Relaxed structures from a DFT study of the aqueous equilibrium [NbOCl2(OH)(H2O)2] ⇌ [NbOCl2(OH)2(H2O)]⁻ + H⁺

They can include metastable forms and fragments. Learned potentials proposed many of the starting structures.

A dissolved species (2 Cl, 5 H, 1 Nb and 4 O atoms, singlet), relaxed in B3LYP-D4 in a continuum of water:
12
pbc="F F F"
Nb -0.057 0.396 0.883
Cl -1.54 1.791 -0.423
Cl 1.701 -1.244 1.142
O 0.447 1.541 2.06
O -0.664 -1.158 -0.885
O -1.395 -0.518 1.883
O 1.373 1.09 -0.736
H 2.125 0.53 -0.994
H -1.897 -1.255 1.493
H 1.031 1.49 -1.554
H -1.092 -0.832 -1.693
H -0.031 -1.834 -1.176

A dissolved species (2 Cl, 3 H, 1 Nb and 3 O atoms, singlet), relaxed in B3LYP-D4 in a continuum of water:
9
pbc="F F F"
Nb 0.46 -0.116 -0.038
Cl 0.173 1.496 -1.801
Cl -0.443 -1.849 1.367
O 1.5 0.703 1.036
O 1.554 -1.28 -1.049
O -1.615 0.627 0.341
H 2.515 -1.386 -0.941
H -1.969 1.467 0.002
H -2.175 0.338 1.082

A dissolved species (2 Cl, 5 H, 1 Nb and 4 O atoms, singlet), relaxed in B3LYP-D4 in a continuum of water:
12
pbc="F F F"
Nb 0.755 0.447 -0.408
Cl -0.506 2.285 0.533
Cl 1.023 -1.838 -1.154
O 1.491 1.26 -1.729
O 2.203 0.479 0.828
O -1.246 0.127 -1.427
O -0.427 -0.718 1.363
H -0.661 -1.655 1.265
H 2.122 0.081 1.713
H -2.036 0.601 -1.118
H -1.537 -0.766 -1.679
H -1.181 -0.303 1.813

A dissolved species (2 Cl, 5 H, 1 Nb and 4 O atoms, singlet), relaxed in B3LYP-D4 in a continuum of water:
12
pbc="F F F"
Nb 0.221 0.631 -0.703
Cl -1.875 1.739 -0.083
Cl -0.427 0.336 -2.974
O -1.17 -1.284 -0.217
O 0.393 0.607 1.55
O 1.493 -0.804 -0.559
O 1.234 2.005 -0.867
H -0.724 -2.059 0.162
H -2.002 -1.19 0.274
H -0.383 0.815 2.098
H 0.797 -0.192 1.93
H 2.442 -0.605 -0.612

A dissolved species (2 Cl, 7 H, 1 Nb and 5 O atoms, singlet), relaxed in B3LYP-D4 in a continuum of water:
15
pbc="F F F"
Nb -0.368 -0.346 0.473
Cl 1.725 -1.657 -0.127
Cl -1.104 1.627 1.871
O -0.788 -1.626 -1.363
O -1.019 -1.534 1.527
O -1.946 0.314 -0.521
O 0.78 1.233 -0.889
O 1.291 0.22 1.899
H -1.434 -1.185 -1.942
H -2.472 0.997 -0.079
H 2.204 0.009 1.638
H 0.26 1.709 -1.557
H 1.639 1.044 -1.298
H 1.276 1.116 2.278
H -0.042 -1.922 -1.91

A dissolved species with 12 outer waters (2 Cl, 29 H, 1 Nb and 16 O atoms, singlet), relaxed in B3LYP-D4 in a continuum of water:
48
pbc="F F F"
Nb -0.109 0.36 1.835
Cl -1.836 1.699 2.852
Cl 1.109 -1.391 0.47
O 1.044 1.61 1.485
O 0.594 -0.389 3.406
O -1.133 0.772 -0.11
O -1.72 -1.241 1.807
H -1.579 -2.155 1.44
H 1.521 -0.181 3.755
H -0.786 1.545 -0.65
H -1.291 0.018 -0.75
H -2.674 -1.031 1.581
O -0.143 0.018 -3.878
H 0.689 0.129 -3.359
H -0.464 0.919 -4.038
O -3.861 1.619 -0.103
H -2.9 1.422 -0.088
H -4.094 1.631 -1.044
O -3.618 -2.649 -1.015
H -2.958 -2.118 -1.519
H -4.167 -3.1 -1.673
O -0.305 2.872 -1.489
H 0.671 2.894 -1.356
H -0.428 2.745 -2.442
O -1.45 -1.209 -1.851
H -1.065 -0.79 -2.667
H -0.779 -1.848 -1.562
O 2.366 2.487 -0.756
H 2.361 1.672 -1.309
H 1.942 2.205 0.089
O 4.078 -0.312 1.65
H 3.278 -0.609 1.181
H 4.357 0.518 1.19
O -4.254 -0.877 1.047
H -4.195 -1.506 0.294
H -4.249 0.014 0.626
O 3.052 0.179 4.112
H 3.505 0.01 3.241
H 3.442 -0.455 4.733
O -1.726 -3.71 0.725
H -2.418 -3.495 0.056
H -0.94 -3.945 0.208
O 4.844 2.037 0.424
H 5.524 1.908 -0.255
H 4.028 2.285 -0.073
O 2.075 0.141 -2.215
H 2.876 -0.292 -2.55
H 1.788 -0.407 -1.456

A dissolved species with 12 outer waters (2 Cl, 29 H, 1 Nb and 16 O atoms, singlet), relaxed in B3LYP-D4 in a continuum of water:
48
pbc="F F F"
Nb 0.514 0.565 -0.121
Cl -0.291 2.719 0.76
Cl 0.835 -1.821 -0.769
O 1.053 1.156 -1.673
O 2.087 0.626 0.891
O -1.506 0.255 -0.741
O -0.439 -0.348 1.78
H 0.067 -0.97 2.366
H 2.408 0.375 1.827
H -2.184 -0.221 -0.182
H -1.856 0.418 -1.672
H -1.363 -0.685 1.714
O 4.53 0.124 -0.396
H 3.7 0.419 0.035
H 4.256 -0.007 -1.33
O -4.197 2.651 -2.232
H -3.597 1.972 -2.621
H -5.091 2.301 -2.364
O -2.375 0.78 -3.146
H -1.57 1.13 -3.619
H -2.681 0.015 -3.657
O -0.079 1.794 -4.095
H 0.426 1.583 -3.275
H 0.365 1.297 -4.8
O -4.722 0.92 1.9
H -4.353 1.669 1.359
H -5.639 0.819 1.604
O -3.003 -0.944 1.059
H -3.72 -0.336 1.393
H -3.404 -1.816 0.925
O -3.577 2.895 0.438
H -2.611 2.775 0.494
H -3.793 2.797 -0.523
O 3.349 0.069 -2.962
H 3.092 -0.816 -3.261
H 2.526 0.452 -2.592
O 3.055 -0.11 3.162
H 2.371 -0.75 3.46
H 3.762 -0.675 2.764
O 4.777 -1.734 1.699
H 4.063 -2.397 1.579
H 4.759 -1.193 0.878
O 1.02 -1.973 3.374
H 1.49 -2.638 2.814
H 0.604 -2.464 4.098
O 2.473 -3.362 1.522
H 1.997 -2.991 0.75
H 2.473 -4.322 1.387

A dissolved species (2 Cl, 4 H, 1 Nb and 4 O atoms, charge -1, singlet), relaxed in B3LYP-D4 in a continuum of water:
11
pbc="F F F"
Nb 0.139 0.344 -0.91
Cl 0.322 -2.092 -1.38
Cl -0.214 2.482 0.316
O 1.937 0.266 -0.129
O -1.811 0.155 -1.011
O 0.49 0.973 -2.487
O -0.429 -0.557 1.374
H 2.099 -0.048 0.773
H -2.319 -0.185 -0.259
H 0.01 -1.389 1.611
H -0.224 0.052 2.102

A dissolved species (2 Cl, 2 H, 1 Nb and 3 O atoms, charge -1, singlet), relaxed in B3LYP-D4 in a continuum of water:
8
pbc="F F F"
Nb 0.399 0.021 0.062
Cl -0.285 2.364 0.516
Cl 0.169 -2.375 -0.535
O -0.398 -0.432 1.774
O 2.103 0.123 0.33
O 0.118 0.412 -1.82
H -1.351 -0.545 1.913
H -0.756 0.433 -2.24

A dissolved species (2 Cl, 4 H, 1 Nb and 4 O atoms, charge -1, singlet), relaxed in B3LYP-D4 in a continuum of water:
11
pbc="F F F"
Nb -0.196 0.776 -0.172
Cl 1.689 1.473 1.353
Cl 1.63 0.614 -1.899
O -1.277 0.521 1.437
O -1.237 -0.46 -1.277
O -0.784 2.33 -0.652
O 0.691 -1.418 0.522
H -1.138 -0.269 1.984
H -1.714 -0.109 -2.044
H 0.772 -2.069 -0.194
H 1.565 -1.39 0.943

A dissolved species (2 Cl, 2 H, 1 Nb and 3 O atoms, charge -1, singlet), relaxed in B3LYP-D4 in a continuum of water:
8
pbc="F F F"
Nb 0.18 0.28 0.155
Cl -1.339 1.668 1.501
Cl 0.479 -0.998 2.269
O -0.717 0.918 -1.436
O 1.683 1.129 0.109
O 0.434 -1.472 -0.695
H -1.625 0.66 -1.666
H 0.904 -2.185 -0.238

A dissolved species (2 Cl, 4 H, 1 Nb and 4 O atoms, charge -1, singlet), relaxed in B3LYP-D4 in a continuum of water:
11
pbc="F F F"
Nb 0.054 0.043 0.091
Cl 1.423 -2.095 0.417
Cl 0.494 -0.202 -2.428
O -1.46 -1.054 -0.393
O -0.119 -0.044 2.011
O -0.982 1.668 -0.027
O 1.695 1.045 -0.036
H -1.951 1.625 -0.091
H -1.673 -1.403 -1.271
H 2.259 1.179 -0.813
H 0.26 -0.762 2.541

A dissolved species (2 Cl, 1 Nb and 2 O atoms, charge -1, singlet), relaxed in B3LYP-D4 in a continuum of water:
5
pbc="F F F"
Nb -0.084 -0.069 0.039
Cl -0.442 2.037 -1.016
Cl 2.233 -0.587 0.232
O -0.82 -0.058 1.628
O -0.888 -1.323 -0.882

A dissolved species (2 Cl, 4 H, 1 Nb and 4 O atoms, charge -1, singlet), relaxed in B3LYP-D4 in a continuum of water:
11
pbc="F F F"
Nb -0.384 -0.508 -0.024
Cl 1.12 -1.435 -1.822
Cl -1.579 0.635 1.819
O 1.361 -0.019 0.853
O -1.661 -0.331 -1.217
O -0.762 -2.242 0.714
O 0.071 1.645 -0.808
H 2.131 0.432 0.482
H -0.195 -2.584 1.427
H 0.564 2.254 -0.236
H -0.665 2.153 -1.187

A dissolved species with 12 outer waters (2 Cl, 28 H, 1 Nb and 16 O atoms, charge -1, singlet), relaxed in B3LYP-D4 in a continuum of water:
47
pbc="F F F"
Nb -0.383 0.528 -1.438
Cl 0.238 -1.835 -2.1
Cl -0.985 2.607 -0.22
O 1.458 0.735 -0.749
O -2.256 0.031 -1.5
O -0.167 1.22 -3.021
O -0.6 -0.571 0.692
H 1.711 0.495 0.173
H -2.778 -0.463 -0.809
H 0.115 -1.197 0.938
H -0.766 -0.003 1.482
O -1.997 1.657 -5.115
H -2.787 1.338 -4.625
H -1.278 1.546 -4.458
O 4.807 0.921 0.363
H 4.606 0.342 -0.406
H 4.347 1.755 0.119
O 2.543 0.062 1.711
H 3.437 0.286 1.358
H 2.397 -0.892 1.546
O 3.712 -0.423 -1.852
H 3.606 -1.385 -1.804
H 2.845 -0.058 -1.552
O -1.138 1.16 2.738
H -0.267 1.205 3.214
H -1.152 1.921 2.131
O 1.327 1.197 3.857
H 1.426 0.618 4.628
H 1.837 0.755 3.132
O -3.702 -1.435 0.238
H -3.58 -1.108 1.16
H -3.127 -2.23 0.159
O -3.44 -0.402 2.808
H -2.617 0.133 2.865
H -3.34 -1.089 3.484
O -1.93 -3.538 -0.302
H -1.432 -3.809 0.485
H -1.28 -3.038 -0.835
O 3.093 2.952 -0.634
H 2.692 3.571 -0.006
H 2.422 2.237 -0.746
O 1.516 -2.392 0.919
H 1.478 -2.537 -0.043
H 1.429 -3.271 1.319
O -4.034 0.64 -3.466
H -4.604 1.337 -3.108
H -3.403 0.427 -2.731

A dissolved species with 12 outer waters (2 Cl, 28 H, 1 Nb and 16 O atoms, charge -1, singlet), relaxed in B3LYP-D4 in a continuum of water:
47
pbc="F F F"
Nb -0.656 -0.625 -1.326
Cl -1.468 -2.698 -2.307
Cl 0.212 1.379 0.145
O 1.129 -1.293 -1.163
O -2.445 -0.098 -0.77
O -0.497 0.339 -2.785
O -0.799 -1.685 0.814
H 1.82 -1.46 -0.488
H -3.004 -0.504 -0.06
H 0.025 -2.119 1.161
H -1.195 -1.18 1.566
O 2.335 0.86 -3.348
H 2.316 1.736 -2.905
H 1.417 0.54 -3.235
O 4.233 -0.687 -2.049
H 3.542 -0.133 -2.493
H 5.052 -0.174 -2.121
O -2.783 -3.695 0.919
H -2.005 -3.1 0.829
H -2.694 -4.086 1.801
O -2.032 2.336 2.166
H -1.812 3.044 2.791
H -1.24 2.231 1.599
O 3.388 -1.493 0.447
H 3.296 -0.662 0.971
H 3.79 -1.218 -0.413
O 1.402 -3.01 1.687
H 2.184 -2.579 1.277
H 1.55 -2.948 2.643
O 2.871 0.822 1.865
H 2.02 1.017 1.421
H 2.628 0.622 2.782
O -2.08 -0.317 2.843
H -2.064 0.667 2.752
H -1.933 -0.51 3.78
O -4.083 -1.2 1.146
H -3.82 -2.142 1.057
H -3.522 -0.884 1.889
O -3.498 2.438 -0.345
H -3.142 2.58 0.552
H -3.116 1.567 -0.598
O 1.824 3.228 -1.934
H 2.432 3.881 -1.555
H 1.409 2.779 -1.17
O -0.585 3.04 -3.499
H 0.231 3.318 -3.04
H -0.633 2.08 -3.298
